Relaxed structures from a DFT study of a Si dangling bond (backed by two Si and one Ge) near the interface of HfO2/SiO2 on Si0.75Ge0.25(001) strained to Si

They can include metastable forms and reference structures, such as a clean host or a free molecule. Learned potentials proposed many of the starting structures, and made any amorphous part.

A periodic cell (Ge44H7Hf66O260Si200, charge +1), relaxed in HSE06:
577
Lattice="10.8885 10.8885 0 -10.8885 10.8885 0 1.0626 -0.3853 38.1647" pbc="T T T"
O -8.05 13.653 0.109
O 2.839 13.653 0.108
O -2.576 8.138 0.156
Si -1.415 9.272 0.209
Si -6.848 14.749 0.234
Si 4.041 14.75 0.232
O -2.576 19.028 0.16
Si -1.414 20.161 0.211
Si 1.591 1.748 0.337
Si 1.996 7.066 0.295
Si -6.824 9.396 0.288
Si 4.064 9.396 0.288
Si 1.591 12.637 0.336
Si 1.996 17.954 0.295
Si -3.686 6.987 0.408
Si -3.687 17.877 0.412
Si -1.758 3.57 0.5
Si -3.398 12.691 0.503
Si 7.491 12.691 0.502
Si -1.758 14.458 0.502
Si 0.243 8.143 1.507
Si 0.244 19.032 1.509
Si 3.057 5.507 1.643
Ge -5.306 8.187 1.636
Ge 5.582 8.19 1.641
Ge -8.067 10.949 1.554
Si -2.383 10.939 1.643
Ge 2.821 10.949 1.553
Si 8.505 10.941 1.644
Si -5.218 13.667 1.623
Si 5.671 13.668 1.622
Si 3.059 16.396 1.642
Ge -2.59 5.39 1.742
Ge -2.59 16.279 1.744
Ge 0.057 2.761 1.771
Ge 0.058 13.648 1.771
Si -6.599 12.264 2.94
Si 4.29 12.265 2.938
Ge 1.542 4.22 3.001
Si -1.081 6.79 2.956
Si -9.378 9.529 2.975
Si 1.51 9.529 2.974
Ge -3.881 9.619 2.976
Ge 7.008 9.625 2.979
Ge 1.546 15.107 3
Si -1.08 17.679 2.958
Si -3.984 4.101 3.14
Si -6.562 6.809 3.108
Si 4.324 6.808 3.11
Si -3.984 14.988 3.141
Si -1.132 1.298 3.178
Si -1.13 12.183 3.176
Ge -2.49 8.159 4.343
Ge -2.492 19.048 4.341
Si -2.553 2.723 4.426
Si 0.186 5.513 4.441
Si -7.986 8.205 4.368
Si 2.9 8.206 4.37
Si -5.286 10.936 4.378
Si 5.602 10.944 4.382
Ge -7.966 13.627 4.353
Si -2.551 13.608 4.424
Ge 2.927 13.626 4.353
Si 0.19 16.4 4.439
Si -5.25 5.48 4.517
Si 5.637 5.479 4.516
Si -10.64 10.848 4.472
Si 0.251 10.847 4.473
Si -3.923 12.264 5.747
Si 1.557 17.749 5.75
Si 1.576 1.375 5.799
Si -1.17 4.104 5.78
Si 4.244 4.111 5.778
Si -3.856 6.837 5.82
Si 7.032 6.835 5.818
Si 1.551 6.862 5.752
Si -1.156 9.521 5.768
Si 9.728 9.524 5.766
Si -6.616 9.554 5.765
Si 4.276 9.554 5.762
Si 1.583 12.259 5.799
Si 6.962 12.276 5.756
Si -1.165 14.987 5.775
Si 4.249 14.999 5.78
Ge -2.54 10.897 7.125
Ge 8.338 10.895 7.124
Ge -5.288 13.614 7.138
Si 0.195 2.74 7.155
Si -2.494 5.482 7.176
Ge 2.89 5.487 7.154
Si -5.242 8.202 7.16
Ge 0.169 8.158 7.176
Si 5.646 8.201 7.156
Si -7.938 10.935 7.161
Si 2.961 10.935 7.161
Si 0.204 13.625 7.15
Ge 5.603 13.631 7.159
Si -2.491 16.363 7.164
Ge 2.893 16.371 7.154
Ge 0.165 19.04 7.163
Si -1.175 1.379 8.507
Si 1.524 4.116 8.54
Si -6.582 6.823 8.53
Si 4.309 6.823 8.527
Si -3.893 9.546 8.549
Ge -9.345 9.58 8.531
Ge 1.569 9.571 8.539
Si -1.153 12.258 8.509
Ge -3.902 15.013 8.533
Si 1.533 14.995 8.541
Ge -3.901 4.152 8.566
Si -1.181 6.805 8.604
Si 6.994 9.54 8.551
Si -6.614 12.268 8.575
Si 4.287 12.262 8.581
Si -1.178 17.688 8.59
Si 2.928 2.803 9.889
Si 5.62 5.478 9.93
Ge -7.957 8.165 9.929
Si -2.541 8.211 9.945
Si 8.341 8.182 9.929
Si -5.21 10.926 9.918
Si 0.154 10.904 9.898
Si 5.681 10.918 9.93
Si 10.999 10.896 9.893
Ge -2.529 13.589 9.93
Si 2.941 13.685 9.89
Si 0.191 16.331 9.939
Si -5.28 5.512 9.976
Si 0.194 5.455 9.952
Ge 2.962 8.174 9.951
Ge 8.346 13.592 9.952
Si 1.491 1.429 11.095
Si 1.553 12.29 11.126
Si -6.569 9.583 11.24
Si -1.212 4.133 11.282
Si 4.293 4.127 11.333
Si 1.558 6.806 11.325
Si 6.969 6.832 11.274
Si -3.916 6.889 11.319
Si -1.175 9.548 11.333
Si 9.668 9.545 11.334
Si 4.371 9.558 11.283
Si -1.197 14.999 11.277
Si 1.541 17.688 11.315
Si -3.894 12.237 11.373
Si 6.989 12.231 11.395
Si 4.299 14.998 11.352
Ge -8.012 10.991 12.449
Ge 0.14 2.674 12.549
Ge 2.954 10.994 12.499
Ge 0.165 13.547 12.536
Ge -2.582 5.49 12.704
Si 2.978 5.539 12.702
Si 0.211 8.184 12.679
Ge 5.68 8.19 12.748
Si -5.223 13.643 12.723
Ge -2.577 16.358 12.677
Si 2.945 16.397 12.686
Si 0.166 19.052 12.655
Ge -5.309 8.267 12.796
Si -2.518 10.895 12.758
Si 8.319 10.855 12.796
Si 5.648 13.618 12.762
Si -9.287 9.572 13.841
Ge 1.588 4.049 13.874
Si 1.647 9.593 13.87
Ge 1.547 14.951 13.892
Si -6.613 12.218 13.973
Si -1.116 6.817 14.067
Si -1.109 12.21 14.066
Si 4.277 12.216 14.072
Si 9.758 12.19 14.054
Si -1.172 17.727 14.063
Si 4.233 6.915 14.187
Si -3.918 14.99 14.152
Si 6.979 14.976 14.159
Si 4.207 17.737 14.187
Ge -3.689 9.542 14.386
Ge 7.028 9.514 14.352
Si -5.866 10.217 14.901
Si 2.637 2.458 15.234
Si 0.046 5.173 15.231
Si 2.632 13.381 15.238
Si 0.002 16.095 15.221
Si 0.528 0.151 15.29
Si -2.182 2.947 15.321
Si -7.711 8.671 15.307
Si 3.255 8.771 15.348
Si 0.55 11.053 15.3
Si -2.197 13.848 15.313
Si 5.051 10.421 15.392
Si -5.046 5.732 15.457
Si 5.832 5.753 15.451
Si -2.585 7.754 15.649
Si 8.245 7.819 15.632
O 1.564 1.338 15.716
O 1.558 12.258 15.738
O -1.075 4.081 15.773
O -1.1 14.987 15.774
O 7.058 6.738 15.887
O -3.836 6.75 15.865
H 0.793 5.791 16.344
H 0.762 16.708 16.329
O 3.072 3.241 16.576
O -2.734 13.074 16.645
O 3.058 14.181 16.578
O 0.302 10.228 16.697
O 8.168 13.07 16.655
O 0.295 21.115 16.694
O 2.477 8.646 16.815
H 5.292 10.85 16.798
O 2.49 19.565 16.808
O 5.119 5.38 16.864
O 5.124 16.293 16.876
O -1.974 8.028 17.136
O -1.983 18.944 17.117
Si 1.283 9.358 17.678
Si 1.272 20.248 17.678
O 6.48 14.432 18.032
Si 2.595 3.349 18.123
Si 2.587 14.261 18.124
O -4.419 14.412 18.05
O 1.076 3.95 18.222
O -0.819 5.892 18.172
Si -3.03 13.587 18.154
Si 7.86 13.594 18.158
O 1.069 14.865 18.229
O -0.851 16.785 18.162
Si 5.317 4.631 18.275
Si 5.318 15.526 18.282
O 0.344 19.114 18.349
Si -1.073 7.474 18.385
O 0.346 8.24 18.374
Si -1.095 18.371 18.36
O -1.659 3.459 18.626
O -1.663 14.344 18.623
O -8.212 12.766 18.75
O 2.668 12.786 18.745
O 3.827 4.195 18.774
Si -0.374 4.462 18.816
O -8.933 10.254 18.83
O 1.967 10.264 18.824
O 3.829 15.095 18.782
Si -0.389 15.363 18.809
O -3.424 12.364 19.107
O 7.451 12.385 19.119
O 5.944 5.553 19.444
O -4.938 5.556 19.451
Si -8.832 11.627 19.695
Si 2.059 11.637 19.685
O -1.859 7.725 19.799
O -1.862 18.63 19.785
O 0.554 12.136 20.048
O 0.555 1.248 20.052
O -4.228 10.059 20.129
O 6.657 10.068 20.13
O -0.162 4.687 20.384
Si -3.362 11.419 20.406
Si 7.522 11.427 20.409
O -0.179 15.591 20.378
O -1.769 11.132 20.601
O 9.117 11.14 20.596
Si -4.507 5.178 20.971
O -7.969 11.443 21.035
O 2.922 11.456 21.027
Si -4.512 16.067 20.965
Si -0.511 1.017 21.221
O -3.067 4.521 21.241
Si -0.508 11.905 21.218
O -3.073 15.408 21.238
Si -1.691 7.975 21.398
Si -1.694 18.866 21.386
Hf -4.896 8.788 21.466
Hf 5.989 8.79 21.459
O -5.621 15.045 21.592
O 5.272 15.046 21.596
O -4.511 6.651 21.664
O 6.372 6.652 21.658
O 3.237 5.752 21.831
O -0.529 8.936 21.772
O -3.827 12.085 21.791
O 7.063 12.089 21.797
O 3.241 16.642 21.83
O -0.532 19.823 21.77
Hf -1.181 4.449 21.998
O -6.741 8.219 22.027
O 4.146 8.219 22.03
Hf -1.187 15.338 21.994
O -0.866 2.401 22.06
O -0.865 13.289 22.055
O -1.574 6.561 22.237
O -3.037 8.549 22.204
O 7.848 8.551 22.195
O -1.581 17.451 22.224
O 2.849 3.136 22.331
O 1.552 7.699 22.312
O 2.85 14.029 22.33
O 1.553 18.588 22.31
Si 3.878 4.363 22.357
Si 3.88 15.253 22.357
O 0.14 0.266 22.5
Si 3.012 7.183 22.531
O 0.145 11.156 22.498
Si 3.013 18.073 22.53
O -5.482 10.252 22.74
O 5.407 10.251 22.738
Hf -7.756 11.916 22.949
Hf 3.132 11.919 22.941
O 0.383 4.795 23.312
Hf 0.696 9.228 23.295
O 0.381 15.685 23.308
Hf 0.694 20.115 23.293
O -8.299 9.948 23.447
O 2.591 9.952 23.443
Hf -3.316 6.628 23.495
Hf -3.318 17.518 23.487
Hf -4.314 11.73 23.687
Hf 6.573 11.729 23.689
O -6 12.82 23.736
O 4.886 12.819 23.735
O 1.577 1.812 23.881
O 1.577 12.703 23.878
O 3.833 4.595 24.01
O -4.425 5.003 23.986
O 3.833 15.485 24.01
O -4.425 15.893 23.984
Hf -0.46 1.534 24.119
O -2.04 4.855 24.107
Hf -0.459 12.424 24.115
O -2.041 15.746 24.102
O 3.346 7.207 24.203
O -5.014 7.604 24.204
O 5.874 7.603 24.202
O -2.49 12.866 24.16
O 8.399 12.864 24.165
O 3.346 18.097 24.202
Hf 1.837 3.822 24.341
Hf -6.451 9.189 24.293
Hf 4.438 9.189 24.29
Hf 1.836 14.713 24.338
O 0.568 7.82 24.822
O 0.567 18.708 24.821
Hf -0.469 6.025 24.894
O -2.165 7.433 24.946
O -0.253 10.605 24.897
O 10.636 10.602 24.898
Hf -0.471 16.913 24.891
O -2.166 18.32 24.941
Hf 5.035 5.912 25.15
O 6.212 10.148 25.056
O -4.675 10.15 25.056
O -7.184 11.216 25.224
O 3.703 11.215 25.226
Hf -3.398 14.49 25.177
Hf 7.49 14.488 25.179
Hf 5.034 16.8 25.152
O 0.11 3.057 25.421
O 0.109 13.947 25.419
O 1.371 5.476 25.617
O 1.369 16.366 25.615
O -4.318 12.559 25.688
O 6.567 12.559 25.689
Hf -6.356 13.071 25.872
Hf 4.529 13.07 25.87
O 2.708 2.998 26.053
O 2.706 13.888 26.051
O -5.311 14.89 26.089
O 5.576 14.89 26.091
Hf 2.15 7.309 26.173
O -7.186 8.768 26.188
O 3.702 8.768 26.186
Hf 2.149 18.197 26.173
O -4.196 6.26 26.488
O 6.692 6.261 26.487
O 3.749 6.019 26.669
O -2.285 9.759 26.682
O 8.602 9.758 26.681
O 3.747 16.908 26.669
O -1.107 5.988 26.769
O -1.108 16.877 26.766
Hf -2.593 7.573 26.947
Hf 8.295 7.572 26.943
Hf -4.068 10.635 26.918
Hf 6.819 10.634 26.919
O 1.451 0.764 27.019
O 1.274 9.112 27.034
Hf -0.367 10.42 26.952
Hf 10.52 10.418 26.953
O 1.451 11.654 27.019
O 1.275 20 27.033
O -2.91 3.745 27.072
Hf -7.876 10.463 27.073
Hf 3.012 10.463 27.073
O -2.91 14.634 27.07
O -0.966 1.447 27.203
O -0.966 12.337 27.203
Hf 0.93 2.702 27.324
Hf 0.93 13.592 27.321
O -6.202 11.776 27.506
O 4.685 11.778 27.508
O -4.388 8.813 27.723
O 6.499 8.813 27.723
Hf -4.384 4.911 28.059
Hf -4.384 15.799 28.057
O 1.936 6.891 28.227
O -0.919 7.924 28.183
O 1.934 17.779 28.227
O -0.918 18.813 28.179
O -3.633 12.02 28.343
O 7.254 12.019 28.343
O -0.509 3.904 28.363
O -0.509 14.794 28.362
O 2.237 3.774 28.481
Hf -2.022 13.378 28.541
Hf 8.866 13.377 28.541
O 2.236 14.662 28.48
O -5.985 14.558 28.625
O 4.903 14.56 28.628
Hf 3.373 5.459 28.653
O -2.87 6.166 28.706
Hf 3.372 16.347 28.653
O -2.869 17.055 28.704
Hf -0.937 5.848 28.909
Hf -0.937 16.738 28.908
O -5.678 6.388 29.006
O 5.212 6.387 29.007
O -8.123 9.708 29.033
O 2.765 9.708 29.034
O -0.273 10.319 29.03
O 10.616 10.318 29.031
Hf 0.826 8.501 29.137
Hf 0.827 19.389 29.137
Hf -5.298 12.762 29.363
Hf 5.589 12.762 29.363
O 0.915 1.858 29.52
O 0.913 12.747 29.52
Hf -5.125 8.325 29.553
Hf 5.764 8.324 29.553
O -3.597 14.346 29.569
O 7.292 14.345 29.57
O -5.49 10.474 29.808
O 5.398 10.474 29.808
O -7.163 12.388 30.059
O 3.725 12.388 30.059
O 0.171 6.927 30.273
O 0.17 17.817 30.273
Hf 2.35 2.96 30.364
O -1.629 12.749 30.43
O 9.26 12.749 30.429
Hf 2.349 13.848 30.364
O 2.888 5.095 30.536
O -3.514 8.209 30.537
O 7.375 8.208 30.537
O 2.886 15.984 30.536
Hf -7.285 10.357 30.682
Hf 3.604 10.357 30.682
Hf -0.003 11.364 30.744
Hf 10.887 11.364 30.744
O -1.351 4.637 30.916
O -1.351 15.526 30.916
O 0.897 9.348 31.044
O 0.899 20.237 31.044
O -6.481 8.473 31.057
O 4.408 8.473 31.058
O -5.038 13.374 31.405
O 5.85 13.372 31.405
Hf -2.965 14.118 31.559
Hf 7.923 14.118 31.559
O 1.942 0.837 31.762
O 1.059 3.676 31.825
O 1.941 11.726 31.761
O 1.059 14.564 31.826
Si -0.309 4.484 32.129
Si -3.178 8.4 32.102
Si 7.711 8.4 32.102
Si -0.31 15.373 32.129
O 3.506 3.378 32.222
O -3.819 4.912 32.245
O 3.506 14.267 32.221
O -3.818 15.801 32.248
Hf 0.268 7.854 32.301
Hf 0.269 18.743 32.301
O 2.395 7.204 32.421
O -1.72 7.837 32.361
O -1.013 10.977 32.439
O 9.876 10.976 32.439
O 2.395 18.093 32.421
O -1.72 18.726 32.361
O -3.425 9.943 32.486
O 7.464 9.943 32.485
Hf 2.513 5.178 32.616
Hf 2.512 16.066 32.616
Si -6.063 13.478 32.673
Si 4.825 13.477 32.672
O 0.349 5.8 32.776
O -3.077 12.587 32.798
O 7.812 12.586 32.798
O 0.349 16.69 32.775
O -4.384 7.581 32.915
O 6.505 7.581 32.916
O -7.677 9.832 32.861
O 3.21 9.832 32.86
O -6.641 12 33.043
O 4.246 12 33.042
O 4.729 5.944 33.105
Hf -6.835 7.944 33.122
Hf 4.053 7.944 33.122
Si -2.48 11.127 33.088
Si 8.409 11.127 33.088
Si -8.148 11.353 33.15
Si 2.739 11.353 33.15
O 4.729 16.832 33.104
O -1.118 3.575 33.238
Si -4.512 5.932 33.25
O -1.119 14.465 33.239
Si 6.377 5.932 33.252
O -5.465 14.191 34.012
O 5.423 14.19 34.011
O 0.296 8.703 34.096
O 0.296 19.592 34.097
O 1.917 0.775 34.466
O 1.916 11.665 34.465
O 2.437 5.191 34.578
O 2.437 16.08 34.578
O -3.704 5.835 34.664
O -2.628 10.944 34.712
O 8.262 10.944 34.712
O -3.705 16.724 34.666
Si -0.909 3.42 34.895
Si -0.909 14.309 34.896
O 3.417 7.6 34.98
O 3.418 18.489 34.979
O 0.617 2.873 35.242
O 0.616 13.762 35.242
O -1.264 4.894 35.44
O -1.627 7.449 35.412
O -2.094 13.374 35.432
O 8.795 13.374 35.433
O -1.265 15.782 35.443
O -1.627 18.338 35.414
O 3.482 2.52 35.499
Si -0.133 8.123 35.526
O 3.482 13.408 35.499
Si -5.783 13.666 35.537
Si 5.106 13.666 35.535
Si -0.133 19.012 35.528
Si 1.951 1.944 35.595
Si -2.405 6.047 35.623
Si 2.44 6.44 35.597
Si 1.95 12.833 35.595
Si -2.406 16.937 35.625
Si 2.44 17.329 35.597
Si -3.086 12.116 35.719
Si 7.802 12.116 35.718
O -4.696 12.444 35.668
O 6.192 12.444 35.666
O 0.937 6.971 35.889
O 0.937 17.86 35.889
O -0.081 9.193 36.781
O -5.453 14.654 36.796
O 5.435 14.654 36.794
O -0.08 20.081 36.783
O 1.861 1.247 37.055
O 2.843 5.868 37.07
O -3.025 5.982 37.122
O 1.862 12.136 37.054
O 2.843 16.756 37.07
O -3.026 16.874 37.125
H -5.113 9.587 37.247
H 5.777 9.586 37.248
O -2.783 11.657 37.229
O 8.105 11.657 37.228
H -0.198 3.627 37.351
H -0.199 14.514 37.352
O -6.876 7.916 37.986
O 4.013 7.915 37.986
